Relaxed structures: CsRbOsO2F4

Biaxial strain was applied to CsRbOsO2F4 in the (001) plane. Positive strain is tensile. Indices refer to the conventional cell of the ordered crystal (Cm). The atoms and the rest of the lattice relaxed, so that the only stress is the imposed one.

CsRbOsO2F4 (Cm), relaxed in SOGGA11 (VASP):
{"group": "Cm", "cell": {"a": 11.459, "b": 6.846, "c": 5.615, "beta": 90.79}, "sites": [["Cs", "2a", 0.3363, 0, 0.676], ["F", "4b", 0.0769, 0.2152, 0.8172], ["F", "4b", 0.4231, 0.2865, 0.1948], ["O", "2a", 0.1198, 0, 0.203], ["O", "2a", 0.3793, 0.5, 0.8085], ["Os", "2a", 0.4999, 0.5, 0.0049], ["Rb", "2a", 0.1646, 0.5, 0.2836]]}

CsRbOsO2F4 (Cm), -3% biaxial strain in the (001) plane, relaxed in r2SCAN (our DFT code):
{"group": "Cm", "cell": {"a": 10.109, "b": 6.068, "c": 5.064, "beta": 90.94}, "sites": [["Cs", "2a", 0.1634, 0.5, 0.3111], ["F", "4b", 0.0855, 0.2369, 0.7949], ["F", "4b", 0.4147, 0.2594, 0.1997], ["O", "2a", 0.1332, 0, 0.2201], ["O", "2a", 0.3665, 0.5, 0.7794], ["Os", "2a", 0.0001, 0, 0.999], ["Rb", "2a", 0.3365, 0, 0.7011]]}

CsRbOsO2F4 (Cm), -3% biaxial strain in the (001) plane, relaxed in PBEsol (our DFT code):
{"group": "Cm", "cell": {"a": 10.031, "b": 6.041, "c": 5.104, "beta": 91.58}, "sites": [["Cs", "2a", 0.3369, 0, 0.6891], ["F", "4b", 0.0865, 0.241, 0.8062], ["F", "4b", 0.4131, 0.2618, 0.2011], ["O", "2a", 0.1336, 0, 0.2264], ["O", "2a", 0.3662, 0.5, 0.7768], ["Os", "2a", 0.4998, 0.5, 0.002], ["Rb", "2a", 0.1642, 0.5, 0.291]]}

CsRbOsO2F4 (Cm), -3% biaxial strain in the (001) plane, relaxed in SOGGA11 (VASP):
{"group": "Cm", "cell": {"a": 11.111, "b": 6.642, "c": 5.795, "beta": 91.01}, "sites": [["Cs", "2a", 0.1633, 0.5, 0.3315], ["F", "4b", 0.0791, 0.2179, 0.8081], ["F", "4b", 0.4208, 0.2808, 0.1782], ["O", "2a", 0.1243, 0, 0.1855], ["O", "2a", 0.3768, 0.5, 0.8004], ["Os", "2a", 0, 0, 0.9942], ["Rb", "2a", 0.3358, 0, 0.7158]]}

CsRbOsO2F4 (Cm), -1.5% biaxial strain in the (001) plane, relaxed in r2SCAN (our DFT code):
{"group": "Cm", "cell": {"a": 10.265, "b": 6.161, "c": 4.974, "beta": 90.75}, "sites": [["Cs", "2a", 0.1639, 0.5, 0.3056], ["F", "4b", 0.0836, 0.2344, 0.7915], ["F", "4b", 0.4164, 0.2619, 0.204], ["O", "2a", 0.1321, 0, 0.2213], ["O", "2a", 0.3678, 0.5, 0.7787], ["Os", "2a", 0, 0, 0.9995], ["Rb", "2a", 0.3363, 0, 0.7037]]}

CsRbOsO2F4 (Cm), -1.5% biaxial strain in the (001) plane, relaxed in PBEsol (our DFT code):
{"group": "Cm", "cell": {"a": 10.186, "b": 6.134, "c": 5.013, "beta": 91.34}, "sites": [["Cs", "2a", 0.1637, 0.5, 0.3054], ["F", "4b", 0.0848, 0.2356, 0.7951], ["F", "4b", 0.4156, 0.2615, 0.1987], ["O", "2a", 0.1329, 0, 0.2241], ["O", "2a", 0.3672, 0.5, 0.7741], ["Os", "2a", 0.0002, 0, 0.9985], ["Rb", "2a", 0.3354, 0, 0.7103]]}

CsRbOsO2F4 (Cm), -1.5% biaxial strain in the (001) plane, relaxed in SOGGA11 (VASP):
{"group": "Cm", "cell": {"a": 11.283, "b": 6.745, "c": 5.697, "beta": 90.88}, "sites": [["Cs", "2a", 0.3365, 0, 0.6726], ["F", "4b", 0.078, 0.2172, 0.8189], ["F", "4b", 0.4221, 0.2844, 0.1936], ["O", "2a", 0.1216, 0, 0.2011], ["O", "2a", 0.3774, 0.5, 0.8114], ["Os", "2a", 0.5, 0.5, 0.0052], ["Rb", "2a", 0.1644, 0.5, 0.2845]]}

CsRbOsO2F4 (Cm), +1.5% biaxial strain in the (001) plane, relaxed in r2SCAN (our DFT code) (doubtful: two programs disagree under PBEsol):
{"group": "Cm", "cell": {"a": 10.58, "b": 6.349, "c": 4.827, "beta": 90.55}, "sites": [["Cs", "2a", 0.3355, 0, 0.702], ["F", "4b", 0.0806, 0.2334, 0.7903], ["F", "4b", 0.4197, 0.27, 0.2128], ["O", "2a", 0.1292, 0, 0.224], ["O", "2a", 0.3706, 0.5, 0.7755], ["Os", "2a", 0, 0, 0.9997], ["Rb", "2a", 0.164, 0.5, 0.2926]]}

CsRbOsO2F4 (Cm), +1.5% biaxial strain in the (001) plane, relaxed in PBEsol (our DFT code) (doubtful: two programs disagree under PBEsol):
{"group": "Cm", "cell": {"a": 10.498, "b": 6.321, "c": 4.867, "beta": 91.11}, "sites": [["Cs", "2a", 0.3356, 0, 0.7021], ["F", "4b", 0.0813, 0.2339, 0.7958], ["F", "4b", 0.4185, 0.2689, 0.209], ["O", "2a", 0.1299, 0, 0.2282], ["O", "2a", 0.3698, 0.5, 0.7728], ["Os", "2a", 0.4999, 0.5, 0.0008], ["Rb", "2a", 0.1652, 0.5, 0.2866]]}

CsRbOsO2F4 (Cm), +1.5% biaxial strain in the (001) plane, relaxed in SOGGA11 (VASP):
{"group": "Cm", "cell": {"a": 11.629, "b": 6.95, "c": 5.542, "beta": 90.69}, "sites": [["Cs", "2a", 0.1637, 0.5, 0.3211], ["F", "4b", 0.076, 0.2113, 0.8042], ["F", "4b", 0.424, 0.2869, 0.1845], ["O", "2a", 0.119, 0, 0.194], ["O", "2a", 0.3819, 0.5, 0.7952], ["Os", "2a", 0.0001, 0, 0.9954], ["Rb", "2a", 0.3352, 0, 0.7168]]}

CsRbOsO2F4 (Cm), +3% biaxial strain in the (001) plane, relaxed in r2SCAN (our DFT code) (doubtful: two programs disagree under PBEsol):
{"group": "Cm", "cell": {"a": 10.736, "b": 6.443, "c": 4.767, "beta": 90.49}, "sites": [["Cs", "2a", 0.1646, 0.5, 0.2953], ["F", "4b", 0.0789, 0.2279, 0.7861], ["F", "4b", 0.4205, 0.2688, 0.2113], ["O", "2a", 0.1278, 0, 0.2264], ["O", "2a", 0.3724, 0.5, 0.7743], ["Os", "2a", 0.4999, 0.5, 0.0005], ["Rb", "2a", 0.3364, 0, 0.7087]]}

CsRbOsO2F4 (Cm), +3% biaxial strain in the (001) plane, relaxed in PBEsol (our DFT code) (doubtful: two programs disagree under PBEsol):
{"group": "Cm", "cell": {"a": 10.653, "b": 6.414, "c": 4.81, "beta": 91.09}, "sites": [["Cs", "2a", 0.1646, 0.5, 0.2954], ["F", "4b", 0.0802, 0.229, 0.7901], ["F", "4b", 0.4199, 0.2683, 0.2053], ["O", "2a", 0.1286, 0, 0.2292], ["O", "2a", 0.3718, 0.5, 0.7698], ["Os", "2a", 0.0001, 0, 0.9994], ["Rb", "2a", 0.3347, 0, 0.7154]]}

CsRbOsO2F4 (Cm), +3% biaxial strain in the (001) plane, relaxed in SOGGA11 (VASP):
{"group": "Cm", "cell": {"a": 11.801, "b": 7.053, "c": 5.482, "beta": 90.58}, "sites": [["Cs", "2a", 0.3362, 0, 0.6811], ["F", "4b", 0.0751, 0.211, 0.8144], ["F", "4b", 0.4248, 0.2909, 0.1966], ["O", "2a", 0.1163, 0, 0.2065], ["O", "2a", 0.3827, 0.5, 0.8041], ["Os", "2a", 0.4999, 0.5, 0.0045], ["Rb", "2a", 0.1649, 0.5, 0.2818]]}

CsRbOsO2F4 (Cm), +3% biaxial strain in the (001) plane, other dimensions held, relaxed in r2SCAN (our DFT code) (doubtful: two programs disagree under PBEsol):
{"group": "Cm", "cell": {"a": 10.736, "b": 6.443, "c": 4.895, "beta": 90.68}, "sites": [["Cs", "2a", 0.1642, 0.5, 0.2988], ["F", "4b", 0.0799, 0.2273, 0.7902], ["F", "4b", 0.42, 0.2699, 0.2047], ["O", "2a", 0.1271, 0, 0.2221], ["O", "2a", 0.3731, 0.5, 0.776], ["Os", "2a", 0, 0, 0.999], ["Rb", "2a", 0.3358, 0, 0.7143]]}

CsRbOsO2F4 (Cm), +3% biaxial strain in the (001) plane, other dimensions held, relaxed in PBEsol (our DFT code) (doubtful: two programs disagree under PBEsol):
{"group": "Cm", "cell": {"a": 10.653, "b": 6.414, "c": 4.934, "beta": 91.22}, "sites": [["Cs", "2a", 0.3359, 0, 0.7014], ["F", "4b", 0.0809, 0.2306, 0.8028], ["F", "4b", 0.4185, 0.2714, 0.2061], ["O", "2a", 0.1269, 0, 0.2308], ["O", "2a", 0.3722, 0.5, 0.7759], ["Os", "2a", 0.4997, 0.5, 0.0031], ["Rb", "2a", 0.1666, 0.5, 0.271]]}

CsRbOsO2F4 (Cm), +3% biaxial strain in the (001) plane, other dimensions held, relaxed in SOGGA11 (VASP):
{"group": "Cm", "cell": {"a": 11.801, "b": 7.053, "c": 5.614, "beta": 90.84}, "sites": [["Cs", "2a", 0.1636, 0.5, 0.3233], ["F", "4b", 0.0754, 0.2085, 0.805], ["F", "4b", 0.4247, 0.29, 0.1795], ["O", "2a", 0.1172, 0, 0.1905], ["O", "2a", 0.3838, 0.5, 0.7943], ["Os", "2a", 0.0002, 0, 0.9932], ["Rb", "2a", 0.335, 0, 0.7297]]}
